Relaxed structures: P312 SrGeTeO6(0001) on P63/mmc WSe2(0001)

4 cells of SrGeTeO6(0001) on 9 of WSe2(0001), with [2-1-10] along [11-20]; the film is strained by −2.3% and −2.3% in the plane and +2.2% along its normal. The learned potential PET-MAD placed the film on the substrate, for up to three pairs of terminations. DFT then relaxed up to 6 Å on each side of the interface, with the rest of the substrate held and the rest of the film rigid, and the same atoms of each slab alone.

The interface (16 Ge, 96 O, 72 Se, 16 Sr, 16 Te and 36 W atoms), relaxed in r2SCAN+rVV10:
252
Lattice="9.8979 0 0 -4.949 8.5719 0 0 0 60.48" pbc="T T F"
Se 1.656 0.946 6.657
Se 4.955 0.946 6.657
Se 8.255 0.946 6.657
Se 0.006 3.803 6.657
Se 3.306 3.803 6.657
Se 6.605 3.803 6.657
Se -1.643 6.66 6.657
Se 1.656 6.66 6.657
Se 4.955 6.66 6.657
W 0.004 1.898 8.32
W 3.303 1.898 8.32
W 6.602 1.898 8.32
W -1.646 4.755 8.32
W 1.653 4.755 8.32
W 4.953 4.755 8.32
W -3.296 7.613 8.32
W 0.004 7.613 8.32
W 3.303 7.613 8.32
Se 1.654 0.945 9.98
Se 4.953 0.945 9.98
Se 8.252 0.945 9.98
Se 0.004 3.802 9.98
Se 3.303 3.802 9.98
Se 6.603 3.802 9.98
Se -1.646 6.66 9.98
Se 1.653 6.66 9.98
Se 4.953 6.66 9.98
Se 0 1.905 13.297
Se 3.299 1.905 13.297
Se 6.599 1.905 13.297
Se -1.65 4.762 13.297
Se 1.65 4.762 13.297
Se 4.949 4.762 13.297
Se -3.299 7.619 13.297
Se 0 7.619 13.297
Se 3.299 7.619 13.297
W 1.65 0.952 14.963
W 4.949 0.952 14.963
W 8.248 0.952 14.963
W 0 3.81 14.963
W 3.299 3.81 14.963
W 6.599 3.81 14.963
W -1.65 6.667 14.963
W 1.65 6.667 14.963
W 4.949 6.667 14.963
Se 0 1.905 16.629
Se 3.299 1.905 16.629
Se 6.599 1.905 16.629
Se -1.65 4.762 16.629
Se 1.65 4.762 16.629
Se 4.949 4.762 16.629
Se -3.299 7.619 16.629
Se 0 7.619 16.629
Se 3.299 7.619 16.629
Se 1.65 0.952 19.838
Se 4.949 0.952 19.838
Se 8.248 0.952 19.838
Se 0 3.81 19.838
Se 3.299 3.81 19.838
Se 6.599 3.81 19.838
Se -1.65 6.667 19.838
Se 1.65 6.667 19.838
Se 4.949 6.667 19.838
W 0 1.905 21.504
W 3.299 1.905 21.504
W 6.599 1.905 21.504
W -1.65 4.762 21.504
W 1.65 4.762 21.504
W 4.949 4.762 21.504
W -3.299 7.619 21.504
W 0 7.619 21.504
W 3.299 7.619 21.504
Se 1.65 0.952 23.171
Se 4.949 0.952 23.171
Se 8.248 0.952 23.171
Se 0 3.81 23.171
Se 3.299 3.81 23.171
Se 6.599 3.81 23.171
Se -1.65 6.667 23.171
Se 1.65 6.667 23.171
Se 4.949 6.667 23.171
Se -0.006 1.891 26.468
Se 3.298 1.895 26.466
Se 6.601 1.891 26.467
Se -1.652 4.742 26.476
Se 1.639 4.74 26.457
Se 4.957 4.741 26.458
Se -3.295 7.594 26.461
Se -0.008 7.593 26.462
Se 3.298 7.591 26.469
W 1.641 0.926 28.121
W 4.955 0.927 28.121
W 8.246 0.934 28.128
W 0 3.798 28.144
W 3.298 3.821 28.128
W 6.596 3.797 28.144
W -1.652 6.642 28.14
W 1.635 6.629 28.127
W 4.963 6.63 28.128
Se 0.007 1.889 29.798
Se 3.297 1.915 29.751
Se 6.588 1.888 29.8
Se -1.652 4.742 29.827
Se 1.647 4.745 29.825
Se 4.949 4.744 29.824
Se -3.305 7.595 29.801
Se 0.003 7.593 29.798
Se 3.298 7.564 29.759
Sr 3.345 0.406 32.519
Sr 8.267 0.546 32.514
O 6.35 0.431 33.723
O 1.427 0.483 33.731
O 4.348 2.053 33.746
O 6.825 2.995 33.673
O 1.854 3.067 33.712
O -3.087 6.418 33.715
O 1.857 6.368 33.748
O -0.57 2.084 33.771
O -0.943 4.776 33.77
O 4.037 4.785 33.755
O -0.655 7.38 33.799
O 4.271 7.443 33.78
Ge 5.866 1.894 34.848
Te -1.579 3.344 34.811
Te 3.387 3.353 34.795
Ge -1.605 6.135 34.828
Ge 3.367 6.144 34.813
Ge 0.931 1.934 34.876
Te 0.904 7.539 34.893
Te -4.049 7.58 34.866
O 0.306 0.489 35.928
O 5.244 0.467 35.923
O 7.408 2.028 35.898
O 2.473 2.056 35.912
O -0.021 3.141 35.934
O 4.955 3.129 35.897
O -2.261 4.752 35.915
O 2.745 4.76 35.927
O 4.891 6.339 35.932
O -2.474 7.418 35.931
O 2.483 7.41 35.946
O -0.076 6.317 35.965
Sr 3.383 0.458 37.611
Sr 8.337 0.464 37.613
Sr 0.91 4.73 37.617
Sr 5.829 4.734 37.612
O 1.472 0.483 39.249
O 6.421 0.483 39.249
O -0.594 2.091 39.248
O 4.355 2.091 39.248
O -1.003 4.769 39.249
O 3.946 4.769 39.249
O -3.068 6.377 39.248
O 1.881 6.377 39.248
O 1.831 3.077 39.25
O 6.78 3.077 39.25
O -0.644 7.363 39.25
O 4.305 7.363 39.25
Te -1.57 3.311 40.344
Te 3.379 3.311 40.344
Te -4.045 7.597 40.344
Te 0.904 7.597 40.344
Ge 0.903 1.883 40.355
Ge 5.852 1.883 40.355
Ge -1.571 6.169 40.355
Ge 3.378 6.169 40.355
O 0.228 0.467 41.411
O 5.177 0.467 41.411
O 2.467 2.004 41.41
O 7.416 2.004 41.41
O 0.017 3.177 41.41
O 4.966 3.177 41.41
O -2.247 4.753 41.411
O 2.702 4.753 41.411
O -0.007 6.29 41.41
O 4.942 6.29 41.41
O -2.458 7.463 41.41
O 2.491 7.463 41.41
Sr 3.38 0.455 43.144
Sr 8.329 0.455 43.144
Sr 0.905 4.741 43.144
Sr 5.854 4.741 43.144
O 1.472 0.483 44.767
O 6.421 0.483 44.767
O -0.594 2.091 44.766
O 4.355 2.091 44.766
O 1.831 3.077 44.769
O 6.78 3.077 44.769
O -1.003 4.769 44.767
O 3.946 4.769 44.767
O -3.068 6.377 44.766
O 1.881 6.377 44.766
O -0.644 7.363 44.769
O 4.305 7.363 44.769
Ge 0.903 1.883 45.873
Ge 5.852 1.883 45.873
Te -1.57 3.311 45.862
Te 3.379 3.311 45.862
Ge -1.571 6.169 45.873
Ge 3.378 6.169 45.873
Te -4.045 7.597 45.862
Te 0.904 7.597 45.862
O 0.228 0.467 46.929
O 5.177 0.467 46.929
O 2.467 2.004 46.929
O 7.416 2.004 46.929
O 0.017 3.177 46.929
O 4.966 3.177 46.929
O -2.247 4.753 46.929
O 2.702 4.753 46.929
O -0.007 6.29 46.929
O 4.942 6.29 46.929
O -2.458 7.463 46.929
O 2.491 7.463 46.929
Sr 3.39 0.449 48.655
Sr 8.339 0.449 48.655
Sr 0.897 4.747 48.655
Sr 5.846 4.747 48.655
O 1.568 0.475 50.323
O 6.517 0.475 50.323
O -0.586 2.051 50.302
O 4.363 2.051 50.302
O 1.806 3.127 50.308
O 6.755 3.127 50.308
O -0.97 4.774 50.331
O 3.978 4.774 50.331
O -3.131 6.325 50.343
O 1.818 6.325 50.343
O -0.665 7.421 50.342
O 4.284 7.421 50.342
Ge 0.934 1.856 51.434
Ge 5.883 1.856 51.434
Te -1.564 3.278 51.379
Te 3.384 3.278 51.379
Ge -1.594 6.2 51.399
Ge 3.355 6.2 51.399
Te -4.043 7.635 51.453
Te 0.906 7.635 51.453
O 0.254 0.505 52.485
O 5.203 0.505 52.485
O 2.433 2.096 52.521
O 7.382 2.096 52.521
O 0.027 3.16 52.464
O 4.976 3.16 52.464
O -2.105 4.744 52.542
O 2.844 4.744 52.542
O -0.072 6.327 52.497
O 4.877 6.327 52.497
O -2.522 7.314 52.564
O 2.427 7.314 52.564
Sr 0.941 4.774 53.792
Sr 5.89 4.774 53.792

The strained slab of P312 SrGeTeO6(0001) alone (16 Ge, 96 O, 16 Sr and 16 Te atoms), relaxed in r2SCAN+rVV10:
144
Lattice="9.8979 0 0 -4.949 8.5719 0 0 0 34.56" pbc="T T F"
Sr 3.346 0.469 6.633
Sr 8.295 0.469 6.633
O 1.859 3.031 7.849
O 6.808 3.031 7.849
O 1.433 0.452 7.86
O 6.382 0.452 7.861
O -0.597 2.048 7.908
O 4.352 2.048 7.908
O -0.922 4.776 7.927
O 4.028 4.776 7.926
O -3.089 6.384 7.885
O 1.86 6.384 7.885
O -0.672 7.422 7.935
O 4.277 7.422 7.935
Ge 0.925 1.91 9.006
Ge 5.874 1.91 9.006
Te -1.573 3.343 8.956
Te 3.376 3.343 8.956
Ge -1.593 6.135 8.974
Ge 3.356 6.135 8.974
Te -4.043 7.557 9.022
Te 0.906 7.557 9.022
O 0.305 0.475 10.064
O 5.254 0.475 10.064
O 2.464 2.036 10.057
O 7.413 2.036 10.057
O -0.009 3.123 10.064
O 4.94 3.124 10.064
O -2.23 4.752 10.079
O 2.719 4.752 10.079
O -0.068 6.333 10.096
O 4.881 6.333 10.096
O -2.471 7.412 10.088
O 2.478 7.412 10.088
Sr 3.391 0.458 11.754
Sr 8.34 0.458 11.754
Sr 0.892 4.728 11.757
Sr 5.841 4.728 11.757
O 1.474 0.481 13.396
O 6.423 0.481 13.396
O -0.592 2.088 13.395
O 4.357 2.088 13.395
O 1.833 3.074 13.397
O 6.782 3.074 13.397
O -1.001 4.767 13.396
O 3.948 4.767 13.396
O -3.066 6.374 13.395
O 1.883 6.374 13.395
O -0.642 7.36 13.397
O 4.307 7.36 13.397
Ge 0.905 1.88 14.501
Ge 5.854 1.88 14.501
Te -1.568 3.309 14.491
Te 3.381 3.309 14.491
Ge -1.569 6.166 14.501
Ge 3.38 6.166 14.501
Te -4.043 7.595 14.491
Te 0.906 7.595 14.491
O 0.23 0.464 15.558
O 5.179 0.464 15.558
O 2.469 2.001 15.557
O 7.418 2.001 15.557
O 0.019 3.175 15.557
O 4.968 3.175 15.557
O -2.245 4.75 15.558
O 2.704 4.75 15.558
O -0.005 6.287 15.557
O 4.944 6.287 15.557
O -2.456 7.46 15.557
O 2.493 7.46 15.557
Sr 3.382 0.453 17.291
Sr 8.331 0.453 17.291
Sr 0.907 4.739 17.291
Sr 5.856 4.739 17.291
O 1.474 0.481 18.914
O 6.423 0.481 18.914
O -0.592 2.088 18.913
O 4.357 2.088 18.913
O 1.833 3.074 18.915
O 6.782 3.074 18.915
O -1.001 4.767 18.914
O 3.948 4.767 18.914
O -3.066 6.374 18.913
O 1.883 6.374 18.913
O -0.642 7.36 18.915
O 4.307 7.36 18.915
Ge 0.905 1.88 20.02
Ge 5.854 1.88 20.02
Te -1.568 3.309 20.009
Te 3.381 3.309 20.009
Ge -1.569 6.166 20.02
Ge 3.38 6.166 20.02
Te -4.043 7.595 20.009
Te 0.906 7.595 20.009
O 0.23 0.464 21.076
O 5.179 0.464 21.076
O 2.469 2.001 21.075
O 7.418 2.001 21.075
O 0.019 3.175 21.075
O 4.968 3.175 21.075
O -2.245 4.75 21.076
O 2.704 4.75 21.076
O -0.005 6.287 21.075
O 4.944 6.287 21.075
O -2.456 7.46 21.075
O 2.493 7.46 21.075
Sr 3.392 0.446 22.802
Sr 8.341 0.446 22.802
Sr 0.899 4.744 22.802
Sr 5.848 4.744 22.802
O -0.584 2.048 24.449
O 4.365 2.048 24.449
O 1.57 0.472 24.47
O 6.519 0.472 24.47
O 1.808 3.124 24.454
O 6.757 3.124 24.454
O -0.968 4.771 24.478
O 3.98 4.771 24.478
O -3.129 6.322 24.489
O 1.82 6.322 24.489
O -0.663 7.418 24.489
O 4.286 7.418 24.489
Te -1.562 3.275 25.526
Te 3.386 3.275 25.526
Ge -1.592 6.197 25.546
Ge 3.357 6.197 25.546
Ge 0.936 1.854 25.581
Ge 5.885 1.854 25.581
Te -4.041 7.632 25.599
Te 0.908 7.632 25.599
O 0.256 0.502 26.632
O 5.205 0.502 26.632
O 0.029 3.157 26.611
O 4.978 3.157 26.611
O -0.07 6.325 26.643
O 4.879 6.325 26.643
O 2.435 2.093 26.668
O 7.384 2.093 26.668
O -2.103 4.742 26.688
O 2.846 4.742 26.688
O -2.52 7.311 26.71
O 2.429 7.311 26.71
Sr 0.943 4.771 27.939
Sr 5.892 4.771 27.939
